Relaxed structures from a DFT study of the etch step (*N)2(*NH)Si(NH2) + H2O(g) → (*N)(*NH)Si(NH2)(OH) + *NH (H2O breaking the Si-N back bond (to *N)) on β-Si3N4(0001) with 6.0 NH2 and 6.0 NH per nm²

They can include metastable forms and reference structures, such as a clean host or a free molecule. Learned potentials proposed many of the starting structures, and made any amorphous part.

A slab (H47N69OSi45), relaxed in r2SCAN+rVV10 with the first 60 atoms held:
162
Lattice="13.1581 0 0 -6.5791 11.3953 0 0 0 25" pbc="T T F"
H 10.907 0.976 6
H 6.859 1.361 6
H 1.971 1.461 6
H 4.328 4.775 6
H 0.28 5.159 6
H 8.55 5.26 6
H -2.251 8.573 6
H 6.859 8.958 6
H 1.971 9.058 6
H 4.546 1.866 6.36
H -0.657 2.727 6.36
H 9.269 3.005 6.359
H -2.033 5.664 6.36
H 5.922 6.525 6.36
H 2.689 6.803 6.359
H 4.546 9.463 6.36
H -0.657 10.323 6.36
H -3.89 10.602 6.359
N 8.772 0 7.197
Si 10.487 0.212 7.197
Si 7.731 1.379 7.197
Si 1.52 2.207 7.197
N -0.203 2.392 7.197
N 4.609 2.426 7.197
N 8.752 2.779 7.197
N 2.193 3.798 7.197
Si 3.908 4.011 7.197
Si 1.152 5.177 7.197
Si 8.099 6.006 7.197
N -1.97 6.225 7.197
N 6.376 6.191 7.197
N 2.173 6.577 7.197
N -4.386 7.597 7.197
Si -2.672 7.809 7.197
Si 7.731 8.975 7.197
Si 1.52 9.804 7.197
N -0.203 9.989 7.197
N 4.609 10.023 7.197
N -4.406 10.375 7.197
N 4.386 0 8.649
N 10.985 1.02 8.649
N 1.97 1.372 8.649
N 6.783 1.406 8.649
Si 5.059 1.591 8.649
Si -1.152 2.42 8.649
Si 9.251 3.586 8.649
N -2.193 3.799 8.649
N 4.406 4.818 8.649
N 0.203 5.205 8.649
N 8.549 5.171 8.649
Si -1.52 5.389 8.649
Si 5.427 6.218 8.649
Si 2.672 7.384 8.649
N 4.386 7.597 8.649
N -2.173 8.617 8.649
N 1.97 8.969 8.649
N 6.782 9.003 8.649
Si 5.059 9.188 8.649
Si -1.152 10.017 8.649
Si -3.908 11.183 8.649
N 8.772 0.003 10.13
Si 10.493 0.202 10.102
Si 7.737 1.392 10.103
Si 1.506 2.207 10.101
N -0.22 2.39 10.095
N 4.62 2.414 10.097
N 8.759 2.793 10.095
N 2.193 3.797 10.117
Si 3.912 3.998 10.097
Si 1.157 5.183 10.101
Si 8.086 6.006 10.102
N -1.962 6.211 10.095
N 6.361 6.191 10.094
N 2.18 6.588 10.098
N -4.386 7.596 10.131
Si -2.665 7.797 10.102
Si 7.74 8.987 10.101
Si 1.507 9.809 10.1
N -0.219 9.989 10.095
N 4.617 10.011 10.095
N -4.397 10.389 10.095
N 4.405 4.807 11.548
N 10.99 1.002 11.557
N 1.953 1.378 11.553
N 6.796 1.418 11.56
Si 5.076 1.591 11.562
Si -1.16 2.409 11.559
Si 9.248 3.601 11.557
N 0.214 5.204 11.551
N 8.532 5.174 11.556
Si -1.501 5.385 11.557
Si 5.416 6.206 11.555
Si 2.668 7.405 11.55
N -2.17 8.601 11.556
N 1.964 8.984 11.555
N 6.797 9.014 11.555
Si 5.079 9.185 11.554
Si -1.167 10.007 11.555
Si -3.914 11.202 11.558
N 4.386 0.004 11.654
N -2.193 3.798 11.651
N 4.387 7.599 11.653
N -0.158 2.41 12.941
N 4.577 2.462 12.95
N 8.754 2.724 12.94
N 6.424 6.219 12.936
N -2.004 6.255 12.941
N 2.138 6.538 12.924
N -0.159 10.012 12.937
N 4.567 10.051 12.938
N -4.411 10.325 12.938
Si 10.482 0.23 13.021
Si 7.725 1.361 13.023
Si 1.539 2.207 13.023
Si 3.885 4.022 13.005
Si 1.133 5.158 13.024
Si 8.119 6.006 13.019
Si -2.678 7.824 13.021
Si 7.726 8.959 13.017
Si 1.534 9.812 13.013
N 2.188 3.804 13.131
N -4.384 7.595 13.183
N 2.2 11.394 13.186
H 4.131 1.834 13.621
H 9.512 2.681 13.62
H -0.495 3.081 13.63
H -2.402 5.622 13.633
H 6.091 6.89 13.626
H 4.202 9.412 13.639
H -3.666 10.299 13.632
H -0.495 10.692 13.619
H 2.584 6.874 13.765
N 10.919 1.126 14.43
N 6.727 1.277 14.429
N 2.122 1.413 14.431
N 8.676 5.174 14.428
N -2.247 8.728 14.43
N 6.724 8.888 14.43
N 4.401 4.747 14.509
N 0.192 5.079 14.458
N 2.042 8.97 14.454
H 1.806 0.475 14.622
H 11.895 1.341 14.574
H 6.029 1.993 14.567
H 8.376 4.22 14.561
H 5.415 4.788 14.562
H 4.085 5.701 14.644
H -1.272 8.949 14.568
H 6.099 9.67 14.576
H -0.484 5.799 14.658
H 1.464 8.185 14.727
H 2.133 9.598 15.242
H 10.471 0.832 15.286
H 7.212 1.055 15.287
H 2.143 1.998 15.261
H 0.692 4.756 15.278
H 8.62 5.707 15.284
H -2.682 8.41 15.284
H 7.24 8.681 15.275
H 3.223 4.059 15.777
O 2.473 3.806 16.369
H 2.832 3.851 17.258

A slab (H47N69OSi45), relaxed in r2SCAN+rVV10 with the first 60 atoms held:
162
Lattice="13.1581 0 0 -6.5791 11.3953 0 0 0 25" pbc="T T F"
H 10.907 0.976 6
H 6.859 1.361 6
H 1.971 1.461 6
H 4.328 4.775 6
H 0.28 5.159 6
H 8.55 5.26 6
H -2.251 8.573 6
H 6.859 8.958 6
H 1.971 9.058 6
H 4.546 1.866 6.36
H -0.657 2.727 6.36
H 9.269 3.005 6.359
H -2.033 5.664 6.36
H 5.922 6.525 6.36
H 2.689 6.803 6.359
H 4.546 9.463 6.36
H -0.657 10.323 6.36
H -3.89 10.602 6.359
N 8.772 0 7.197
Si 10.487 0.212 7.197
Si 7.731 1.379 7.197
Si 1.52 2.207 7.197
N -0.203 2.392 7.197
N 4.609 2.426 7.197
N 8.752 2.779 7.197
N 2.193 3.798 7.197
Si 3.908 4.011 7.197
Si 1.152 5.177 7.197
Si 8.099 6.006 7.197
N -1.97 6.225 7.197
N 6.376 6.191 7.197
N 2.173 6.577 7.197
N -4.386 7.597 7.197
Si -2.672 7.809 7.197
Si 7.731 8.975 7.197
Si 1.52 9.804 7.197
N -0.203 9.989 7.197
N 4.609 10.023 7.197
N -4.406 10.375 7.197
N 4.386 0 8.649
N 10.985 1.02 8.649
N 1.97 1.372 8.649
N 6.783 1.406 8.649
Si 5.059 1.591 8.649
Si -1.152 2.42 8.649
Si 9.251 3.586 8.649
N -2.193 3.799 8.649
N 4.406 4.818 8.649
N 0.203 5.205 8.649
N 8.549 5.171 8.649
Si -1.52 5.389 8.649
Si 5.427 6.218 8.649
Si 2.672 7.384 8.649
N 4.386 7.597 8.649
N -2.173 8.617 8.649
N 1.97 8.969 8.649
N 6.782 9.003 8.649
Si 5.059 9.188 8.649
Si -1.152 10.017 8.649
Si -3.908 11.183 8.649
N 8.774 0.002 10.129
Si 10.494 0.202 10.102
Si 7.739 1.391 10.102
Si 1.506 2.207 10.105
N -0.219 2.392 10.094
N 4.619 2.413 10.094
N 8.76 2.792 10.094
N 2.193 3.798 10.139
Si 3.915 3.999 10.104
Si 1.158 5.186 10.104
Si 8.083 6.006 10.102
N -1.959 6.212 10.094
N 6.358 6.189 10.096
N 2.18 6.589 10.094
N -4.386 7.597 10.131
Si -2.665 7.796 10.101
Si 7.739 8.988 10.101
Si 1.507 9.808 10.099
N -0.218 9.988 10.094
N 4.617 10.01 10.094
N -4.4 10.391 10.094
Si 2.667 7.405 11.547
N 4.387 -0.001 11.645
N 10.993 1.002 11.557
N 1.953 1.38 11.561
N 6.797 1.417 11.556
Si 5.076 1.585 11.553
Si -1.161 2.41 11.557
Si 9.246 3.601 11.555
N -2.193 3.798 11.646
N 4.406 4.799 11.561
N 0.219 5.214 11.56
N 8.529 5.173 11.555
Si -1.503 5.384 11.556
Si 5.412 6.204 11.558
N -2.166 8.598 11.554
N 1.957 8.979 11.553
N 6.794 9.016 11.555
Si 5.076 9.185 11.555
Si -1.164 10.004 11.554
Si -3.911 11.201 11.556
N 4.385 7.598 11.652
N -0.153 2.433 12.934
N 4.564 2.45 12.93
N 8.754 2.723 12.936
N -2.026 6.25 12.932
N 6.425 6.231 12.935
N 2.159 6.527 12.923
N -0.157 10.015 12.936
N 4.562 10.05 12.937
N -4.398 10.311 12.93
Si 10.479 0.23 13.022
Si 7.722 1.364 13.022
Si 1.538 2.198 13.036
Si 3.908 4.018 13.037
Si 1.13 5.165 13.036
Si 8.119 6.007 13.018
Si -2.683 7.825 13.018
Si 7.725 8.957 13.015
Si 1.536 9.809 13.015
N 8.774 0 13.186
N 2.194 3.804 13.235
N -4.386 7.596 13.183
H 4.18 1.822 13.636
H 9.508 2.684 13.621
H -0.502 3.094 13.627
H -2.443 5.617 13.614
H 6.101 6.925 13.608
H 4.167 9.415 13.628
H -3.643 10.27 13.614
H -0.499 10.691 13.619
H 2.798 6.686 13.691
N 10.92 1.13 14.427
N 2.081 1.338 14.421
N 6.724 1.294 14.43
N 0.131 5.134 14.432
N 8.674 5.173 14.425
N -2.242 8.724 14.425
N 6.722 8.892 14.425
N 2.073 8.967 14.437
H 1.785 0.376 14.498
N 4.473 4.722 14.509
H 5.428 5.057 14.454
H -0.57 5.853 14.521
H 11.897 1.334 14.577
H 6.069 2.047 14.59
H 8.362 4.222 14.561
H 1.612 8.09 14.639
H -1.265 8.935 14.565
H 6.075 9.655 14.563
H 3.91 5.42 14.974
H 10.467 0.839 15.282
H 7.217 1.053 15.278
H 2.019 1.826 15.307
H 2.295 3.805 15.285
H 0.563 4.904 15.317
H 8.619 5.707 15.28
H -2.68 8.412 15.28
H 7.226 8.683 15.276
H 2.074 9.554 15.261
O 2.191 3.788 16.256
H 3.104 3.837 16.555

A slab (H47N69OSi45), relaxed in r2SCAN+rVV10 with the first 60 atoms held:
162
Lattice="13.1581 0 0 -6.5791 11.3953 0 0 0 25" pbc="T T F"
H 10.907 0.976 6
H 6.859 1.361 6
H 1.971 1.461 6
H 4.328 4.775 6
H 0.28 5.159 6
H 8.55 5.26 6
H -2.251 8.573 6
H 6.859 8.958 6
H 1.971 9.058 6
H 4.546 1.866 6.36
H -0.657 2.727 6.36
H 9.269 3.005 6.359
H -2.033 5.664 6.36
H 5.922 6.525 6.36
H 2.689 6.803 6.359
H 4.546 9.463 6.36
H -0.657 10.323 6.36
H -3.89 10.602 6.359
N 8.772 0 7.197
Si 10.487 0.212 7.197
Si 7.731 1.379 7.197
Si 1.52 2.207 7.197
N -0.203 2.392 7.197
N 4.609 2.426 7.197
N 8.752 2.779 7.197
N 2.193 3.798 7.197
Si 3.908 4.011 7.197
Si 1.152 5.177 7.197
Si 8.099 6.006 7.197
N -1.97 6.225 7.197
N 6.376 6.191 7.197
N 2.173 6.577 7.197
N -4.386 7.597 7.197
Si -2.672 7.809 7.197
Si 7.731 8.975 7.197
Si 1.52 9.804 7.197
N -0.203 9.989 7.197
N 4.609 10.023 7.197
N -4.406 10.375 7.197
N 4.386 0 8.649
N 10.985 1.02 8.649
N 1.97 1.372 8.649
N 6.783 1.406 8.649
Si 5.059 1.591 8.649
Si -1.152 2.42 8.649
Si 9.251 3.586 8.649
N -2.193 3.799 8.649
N 4.406 4.818 8.649
N 0.203 5.205 8.649
N 8.549 5.171 8.649
Si -1.52 5.389 8.649
Si 5.427 6.218 8.649
Si 2.672 7.384 8.649
N 4.386 7.597 8.649
N -2.173 8.617 8.649
N 1.97 8.969 8.649
N 6.782 9.003 8.649
Si 5.059 9.188 8.649
Si -1.152 10.017 8.649
Si -3.908 11.183 8.649
Si 10.495 0.2 10.103
Si 7.74 1.385 10.098
Si 1.504 2.205 10.106
N -0.221 2.392 10.095
N 4.616 2.413 10.094
N 8.758 2.79 10.092
N 2.192 3.795 10.133
Si 3.912 4 10.102
Si 1.161 5.188 10.102
Si 8.084 6.009 10.099
N -1.961 6.211 10.095
N 6.359 6.19 10.095
N 2.183 6.59 10.096
N -4.385 7.597 10.124
Si -2.665 7.797 10.1
Si 7.739 8.987 10.103
Si 1.508 9.804 10.103
N -0.218 9.989 10.094
N 4.621 10.011 10.098
N -4.397 10.389 10.095
N 2.195 11.394 10.127
Si 5.078 1.584 11.549
Si 9.242 3.605 11.546
N 8.532 5.177 11.55
N 10.981 1.009 11.558
N 1.942 1.37 11.566
N 6.795 1.409 11.55
Si -1.167 2.409 11.555
N 4.406 4.803 11.556
N 0.217 5.214 11.555
Si -1.502 5.386 11.556
Si 5.415 6.209 11.558
Si 2.67 7.404 11.558
N -2.168 8.598 11.553
N 1.955 8.975 11.556
N 6.801 9.01 11.557
Si 5.082 9.19 11.564
Si -1.161 10.003 11.555
Si -3.914 11.195 11.559
N 4.386 -0.001 11.655
N 10.961 3.8 11.653
N 4.389 7.602 11.654
N -0.165 2.435 12.943
N 4.577 2.464 12.928
N 8.725 2.733 12.925
N 6.42 6.211 12.941
N -2.007 6.251 12.94
N 2.168 6.527 12.937
N -0.154 10.007 12.934
N 4.598 10.078 12.938
N -4.393 10.313 12.947
Si 10.471 0.228 13.028
Si 7.718 1.353 13.014
Si 1.53 2.208 13.033
Si 3.894 4.031 13.021
Si 1.146 5.163 13.02
Si 8.116 6.006 13.012
Si -2.68 7.819 13.013
Si 7.72 8.954 13.029
Si 1.543 9.797 13.027
N 2.192 3.796 13.186
N -4.381 7.589 13.166
N 2.188 11.392 13.18
H 4.269 1.821 13.649
H 9.434 2.793 13.646
H -0.458 3.18 13.579
H -2.413 5.618 13.626
H 2.911 6.509 13.634
H 6.078 6.889 13.622
H -3.601 10.193 13.582
H -0.508 10.66 13.63
H 4.343 9.459 13.703
H 2.095 0.376 14.438
N 6.732 1.303 14.435
H 11.722 1.671 14.441
N 4.331 4.916 14.434
N 0.141 5.076 14.423
N 8.671 5.173 14.429
N -2.251 8.732 14.419
N 2.085 8.976 14.438
N 10.93 1.045 14.48
N 1.965 1.378 14.483
N 6.749 8.859 14.452
H 6.139 2.096 14.629
H 8.266 4.266 14.61
H 5.3 5.145 14.595
H -0.511 5.828 14.59
H 1.76 8.039 14.619
H -1.272 8.916 14.58
H 6.331 9.716 14.796
H 10.207 1.374 15.1
H 2.581 1.827 15.141
H 7.273 8.461 15.221
H 7.203 0.981 15.269
H 3.843 4.681 15.284
H 0.611 4.789 15.27
H 8.653 5.743 15.264
H -2.722 8.451 15.268
H 2.14 9.529 15.28
H 0.497 0.572 15.729
H 12.185 0.209 15.756
O 13.022 0.021 16.217

A slab (H47N69OSi45), relaxed in r2SCAN+rVV10 with the first 60 atoms held:
162
Lattice="13.1581 0 0 -6.5791 11.3953 0 0 0 25" pbc="T T F"
H 10.907 0.976 6
H 6.859 1.361 6
H 1.971 1.461 6
H 4.328 4.775 6
H 0.28 5.159 6
H 8.55 5.26 6
H -2.251 8.573 6
H 6.859 8.958 6
H 1.971 9.058 6
H 4.546 1.866 6.36
H -0.657 2.727 6.36
H 9.269 3.005 6.359
H -2.033 5.664 6.36
H 5.922 6.525 6.36
H 2.689 6.803 6.359
H 4.546 9.463 6.36
H -0.657 10.323 6.36
H -3.89 10.602 6.359
N 8.772 0 7.197
Si 10.487 0.212 7.197
Si 7.731 1.379 7.197
Si 1.52 2.207 7.197
N -0.203 2.392 7.197
N 4.609 2.426 7.197
N 8.752 2.779 7.197
N 2.193 3.798 7.197
Si 3.908 4.011 7.197
Si 1.152 5.177 7.197
Si 8.099 6.006 7.197
N -1.97 6.225 7.197
N 6.376 6.191 7.197
N 2.173 6.577 7.197
N -4.386 7.597 7.197
Si -2.672 7.809 7.197
Si 7.731 8.975 7.197
Si 1.52 9.804 7.197
N -0.203 9.989 7.197
N 4.609 10.023 7.197
N -4.406 10.375 7.197
N 4.386 0 8.649
N 10.985 1.02 8.649
N 1.97 1.372 8.649
N 6.783 1.406 8.649
Si 5.059 1.591 8.649
Si -1.152 2.42 8.649
Si 9.251 3.586 8.649
N -2.193 3.799 8.649
N 4.406 4.818 8.649
N 0.203 5.205 8.649
N 8.549 5.171 8.649
Si -1.52 5.389 8.649
Si 5.427 6.218 8.649
Si 2.672 7.384 8.649
N 4.386 7.597 8.649
N -2.173 8.617 8.649
N 1.97 8.969 8.649
N 6.782 9.003 8.649
Si 5.059 9.188 8.649
Si -1.152 10.017 8.649
Si -3.908 11.183 8.649
N 8.773 0.001 10.13
Si 10.494 0.2 10.102
Si 7.738 1.39 10.102
Si 1.506 2.206 10.103
N -0.219 2.39 10.095
N 4.614 2.411 10.096
N 8.757 2.793 10.094
N 2.192 3.796 10.128
Si 3.913 3.999 10.102
Si 1.159 5.189 10.103
Si 8.084 6.008 10.101
N -1.963 6.212 10.094
N 6.36 6.192 10.094
N 2.183 6.59 10.095
N -4.387 7.598 10.131
Si -2.665 7.797 10.101
Si 7.737 8.988 10.102
Si 1.508 9.805 10.102
N -0.217 9.988 10.093
N 4.619 10.01 10.095
N -4.397 10.388 10.093
N 10.99 1.004 11.557
N 1.947 1.367 11.563
N 6.793 1.419 11.556
Si 5.074 1.586 11.556
Si -1.17 2.414 11.553
Si 9.242 3.605 11.554
N 10.96 3.803 11.642
N 4.412 4.799 11.555
N 0.215 5.222 11.555
N 8.53 5.178 11.556
Si -1.503 5.387 11.555
Si 5.415 6.205 11.557
Si 2.668 7.4 11.558
N 4.388 7.598 11.648
N -2.165 8.596 11.556
N 1.953 8.974 11.556
N 6.798 9.028 11.56
Si 5.076 9.185 11.559
Si -1.159 10.002 11.554
Si -3.906 11.193 11.552
N -2.189 11.393 11.647
N -0.172 2.447 12.938
N 4.551 2.452 12.935
N 8.75 2.728 12.936
N -2.007 6.247 12.943
N 6.425 6.224 12.934
N 2.172 6.53 12.941
N -0.157 10.016 12.938
N 4.559 10.052 12.939
N -4.369 10.308 12.943
Si 10.471 0.229 13.018
Si 7.723 1.365 13.018
Si 1.522 2.224 13.01
Si 3.894 4.033 13.026
Si 1.144 5.167 13.021
Si 8.117 6.008 13.02
Si -2.675 7.816 13.018
Si 7.73 8.959 13.021
Si 1.538 9.804 13.02
N 8.768 0 13.182
N 2.189 3.802 13.152
N -4.38 7.597 13.184
H 9.504 2.684 13.62
H -0.493 3.161 13.593
H -2.415 5.615 13.63
H 2.93 6.471 13.624
H 6.076 6.887 13.625
H 4.139 9.418 13.62
H -3.571 10.181 13.571
H -0.5 10.69 13.62
H 4.248 1.828 13.677
H 1.968 0.356 14.301
N 10.906 1.14 14.421
N 6.725 1.303 14.433
N 4.323 4.93 14.427
N 0.169 5.066 14.443
N 8.678 5.177 14.428
N -2.239 8.73 14.422
N 6.727 8.903 14.425
N 2.101 8.978 14.428
N 1.944 1.36 14.477
H 11.877 1.392 14.528
H 6.054 9.646 14.544
H 6.115 2.09 14.604
H 8.361 4.228 14.563
H 5.3 5.142 14.56
H -0.483 5.812 14.631
H 1.807 8.022 14.567
H -1.257 8.926 14.558
H 1.198 1.505 15.152
H 10.503 0.812 15.287
H 7.236 1.056 15.269
H 3.89 4.581 15.277
H 0.692 4.804 15.27
H 8.61 5.713 15.282
H -2.675 8.412 15.276
H 7.219 8.707 15.285
H 2.051 9.512 15.284
H 2.708 2.559 15.766
O 2.749 3.27 16.442
H 3.039 2.831 17.245

A slab (H47N69OSi45), relaxed in r2SCAN+rVV10 with the first 60 atoms held:
162
Lattice="13.1581 0 0 -6.5791 11.3953 0 0 0 25" pbc="T T F"
H 10.907 0.976 6
H 6.859 1.361 6
H 1.971 1.461 6
H 4.328 4.775 6
H 0.28 5.159 6
H 8.55 5.26 6
H -2.251 8.573 6
H 6.859 8.958 6
H 1.971 9.058 6
H 4.546 1.866 6.36
H -0.657 2.727 6.36
H 9.269 3.005 6.359
H -2.033 5.664 6.36
H 5.922 6.525 6.36
H 2.689 6.803 6.359
H 4.546 9.463 6.36
H -0.657 10.323 6.36
H -3.89 10.602 6.359
N 8.772 0 7.197
Si 10.487 0.212 7.197
Si 7.731 1.379 7.197
Si 1.52 2.207 7.197
N -0.203 2.392 7.197
N 4.609 2.426 7.197
N 8.752 2.779 7.197
N 2.193 3.798 7.197
Si 3.908 4.011 7.197
Si 1.152 5.177 7.197
Si 8.099 6.006 7.197
N -1.97 6.225 7.197
N 6.376 6.191 7.197
N 2.173 6.577 7.197
N -4.386 7.597 7.197
Si -2.672 7.809 7.197
Si 7.731 8.975 7.197
Si 1.52 9.804 7.197
N -0.203 9.989 7.197
N 4.609 10.023 7.197
N -4.406 10.375 7.197
N 4.386 0 8.649
N 10.985 1.02 8.649
N 1.97 1.372 8.649
N 6.783 1.406 8.649
Si 5.059 1.591 8.649
Si -1.152 2.42 8.649
Si 9.251 3.586 8.649
N -2.193 3.799 8.649
N 4.406 4.818 8.649
N 0.203 5.205 8.649
N 8.549 5.171 8.649
Si -1.52 5.389 8.649
Si 5.427 6.218 8.649
Si 2.672 7.384 8.649
N 4.386 7.597 8.649
N -2.173 8.617 8.649
N 1.97 8.969 8.649
N 6.782 9.003 8.649
Si 5.059 9.188 8.649
Si -1.152 10.017 8.649
Si -3.908 11.183 8.649
N 8.772 0.016 10.14
Si 10.496 0.216 10.115
Si 7.728 1.403 10.108
Si 1.504 2.212 10.093
N -0.22 2.417 10.111
N 4.599 2.411 10.091
N 8.759 2.798 10.099
Si 3.905 4.002 10.112
Si 1.155 5.194 10.116
Si 8.076 5.989 10.106
N -1.962 6.214 10.092
N 6.349 6.167 10.103
N 2.18 6.595 10.092
N 8.766 7.573 10.134
Si -2.673 7.796 10.096
Si 7.744 8.965 10.092
Si 1.513 9.816 10.097
N -0.211 9.988 10.089
N 4.618 10.022 10.093
N -4.34 10.311 10.063
N 2.186 3.801 10.151
N 1.902 1.253 11.444
Si 2.689 7.423 11.534
N 1.965 8.989 11.548
Si 5.086 9.193 11.548
Si -1.151 10 11.548
Si -3.878 11.143 11.51
N 11.003 1.017 11.58
N 6.774 1.454 11.563
Si 5.045 1.599 11.564
Si -1.138 2.429 11.584
Si 9.25 3.605 11.561
N 4.366 4.795 11.586
N 0.213 5.249 11.58
N 8.527 5.173 11.564
Si -1.511 5.392 11.555
Si 5.399 6.19 11.566
N 4.404 7.607 11.626
N -2.176 8.606 11.55
N 6.807 9.043 11.552
N -2.179 11.387 11.631
N -2.19 3.804 11.65
H 1.103 1.2 12.067
N 4.431 2.428 12.927
N 8.753 2.728 12.945
N 6.42 6.226 12.934
N -2.058 6.255 12.919
N 2.231 6.559 12.915
N -0.153 10.012 12.933
N 4.571 10.052 12.934
Si 10.471 0.218 13.033
Si 7.709 1.373 13.02
Si 8.112 6.022 13.019
Si -2.694 7.831 13.01
Si 7.714 8.981 13.025
Si 1.543 9.811 13.014
N -4.4 10.358 12.958
N -0.223 2.383 13.054
Si 3.805 4.015 13.056
Si 1.117 5.284 13.063
N 8.761 0.013 13.172
N -4.397 7.62 13.18
N 2.095 3.896 13.395
H 3.887 1.79 13.509
H 9.488 2.724 13.646
H -2.43 5.624 13.626
H 2.992 6.495 13.589
H 6.063 6.876 13.632
H 4.172 9.416 13.624
H -3.603 10.222 13.587
H -0.486 10.704 13.604
H -0.988 2.39 13.732
H 1.967 0.461 13.926
Si 1.17 2.601 14.061
O 2.141 1.319 14.374
N 6.676 1.302 14.396
N 4.363 4.912 14.428
N 8.664 5.196 14.434
H -0.551 6.228 14.416
N -2.245 8.735 14.41
N 6.719 8.916 14.433
N 2.111 8.99 14.423
N 10.872 1.042 14.508
H 5.92 1.972 14.455
H 5.358 5.056 14.526
N 0.12 5.473 14.465
H -1.271 8.97 14.538
H 8.319 4.258 14.578
H 1.819 8.033 14.558
H 6.063 9.67 14.574
H 11.799 1.033 14.915
H 10.184 0.908 15.236
H 7.108 1.129 15.291
H 3.94 4.628 15.301
H 0.681 5.544 15.305
H 8.604 5.74 15.283
H -2.684 8.451 15.274
H 7.231 8.72 15.282
H 2.046 9.524 15.278
N 0.471 2.797 15.626
H -0.069 3.617 15.846
H 0.984 2.437 16.414

A slab (H47N69OSi45), relaxed in r2SCAN+rVV10 with the first 60 atoms held:
162
Lattice="13.1581 0 0 -6.5791 11.3953 0 0 0 25" pbc="T T F"
H 10.907 0.976 6
H 6.859 1.361 6
H 1.971 1.461 6
H 4.328 4.775 6
H 0.28 5.159 6
H 8.55 5.26 6
H -2.251 8.573 6
H 6.859 8.958 6
H 1.971 9.058 6
H 4.546 1.866 6.36
H -0.657 2.727 6.36
H 9.269 3.005 6.359
H -2.033 5.664 6.36
H 5.922 6.525 6.36
H 2.689 6.803 6.359
H 4.546 9.463 6.36
H -0.657 10.323 6.36
H -3.89 10.602 6.359
N 8.772 0 7.197
Si 10.487 0.212 7.197
Si 7.731 1.379 7.197
Si 1.52 2.207 7.197
N -0.203 2.392 7.197
N 4.609 2.426 7.197
N 8.752 2.779 7.197
N 2.193 3.798 7.197
Si 3.908 4.011 7.197
Si 1.152 5.177 7.197
Si 8.099 6.006 7.197
N -1.97 6.225 7.197
N 6.376 6.191 7.197
N 2.173 6.577 7.197
N -4.386 7.597 7.197
Si -2.672 7.809 7.197
Si 7.731 8.975 7.197
Si 1.52 9.804 7.197
N -0.203 9.989 7.197
N 4.609 10.023 7.197
N -4.406 10.375 7.197
N 4.386 0 8.649
N 10.985 1.02 8.649
N 1.97 1.372 8.649
N 6.783 1.406 8.649
Si 5.059 1.591 8.649
Si -1.152 2.42 8.649
Si 9.251 3.586 8.649
N -2.193 3.799 8.649
N 4.406 4.818 8.649
N 0.203 5.205 8.649
N 8.549 5.171 8.649
Si -1.52 5.389 8.649
Si 5.427 6.218 8.649
Si 2.672 7.384 8.649
N 4.386 7.597 8.649
N -2.173 8.617 8.649
N 1.97 8.969 8.649
N 6.782 9.003 8.649
Si 5.059 9.188 8.649
Si -1.152 10.017 8.649
Si -3.908 11.183 8.649
N 8.775 0.017 10.141
Si 10.5 0.217 10.117
Si 7.73 1.402 10.108
Si 1.503 2.212 10.093
N -0.222 2.416 10.119
N 4.6 2.41 10.092
N 8.761 2.797 10.099
N 2.187 3.799 10.141
Si 3.904 4 10.109
Si 1.155 5.191 10.111
Si 8.074 5.989 10.106
N -1.964 6.214 10.088
N 6.348 6.17 10.104
N 2.18 6.594 10.093
N 8.764 7.573 10.134
Si -2.675 7.796 10.094
Si 7.742 8.963 10.092
Si 1.515 9.817 10.097
N -0.21 9.989 10.089
N 4.617 10.021 10.094
N -4.342 10.31 10.061
N 1.901 1.252 11.445
Si 2.679 7.42 11.54
N -2.179 8.609 11.547
N 1.964 8.991 11.549
Si 5.08 9.187 11.548
Si -1.151 10 11.546
Si -3.877 11.141 11.506
N 11.009 1.016 11.587
N 6.775 1.451 11.562
Si 5.047 1.598 11.564
Si -1.137 2.435 11.598
Si 9.249 3.605 11.561
N 4.365 4.794 11.582
N 0.213 5.242 11.566
N 8.522 5.171 11.563
Si -1.509 5.395 11.55
Si 5.396 6.188 11.567
N 4.396 7.602 11.634
N 6.801 9.039 11.551
N -2.179 11.388 11.632
N -2.192 3.807 11.654
H 1.098 1.196 12.064
N 4.442 2.429 12.931
N 8.753 2.726 12.944
N 6.416 6.217 12.937
N -2.072 6.258 12.906
N 2.195 6.577 12.93
N -0.156 10.007 12.934
N 4.568 10.047 12.936
N -4.401 10.352 12.949
Si 10.466 0.212 13.031
Si 7.708 1.372 13.02
Si 3.806 4.015 13.049
Si 8.109 6.021 13.018
Si -2.7 7.834 13.005
Si 7.708 8.978 13.024
Si 1.54 9.806 13.019
N -0.23 2.415 13.086
Si 1.116 5.276 13.059
N 8.758 0.01 13.171
N 8.756 7.619 13.178
N 2.096 3.876 13.33
H 3.925 1.785 13.529
H -2.453 5.635 13.615
H 2.946 6.522 13.616
H 6.055 6.859 13.64
H 4.163 9.411 13.622
H -3.609 10.217 13.584
H -0.491 10.696 13.607
H 9.48 2.735 13.652
H -0.993 2.375 13.768
H 1.934 0.432 13.869
Si 1.199 2.608 14.058
O 2.056 1.258 14.391
N 6.681 1.301 14.4
N 4.332 4.914 14.426
N 8.669 5.195 14.433
H -0.332 6.431 14.385
N -2.252 8.738 14.406
N 6.717 8.917 14.433
N 2.108 9 14.435
N 10.879 1.027 14.512
H 5.938 1.983 14.478
N 0.188 5.567 14.491
H -1.28 8.975 14.537
H 8.312 4.262 14.583
H 5.321 5.052 14.574
H 1.817 8.05 14.611
H 6.052 9.664 14.573
H -0.508 4.868 14.725
H 11.801 0.938 14.917
H 10.185 0.909 15.236
H 7.113 1.101 15.289
H 3.845 4.695 15.284
H 8.607 5.744 15.28
H -2.686 8.444 15.269
H 7.228 8.722 15.283
H 2.077 9.558 15.277
N 0.64 2.974 15.658
H 0.668 3.931 15.977
H 1.032 2.36 16.357
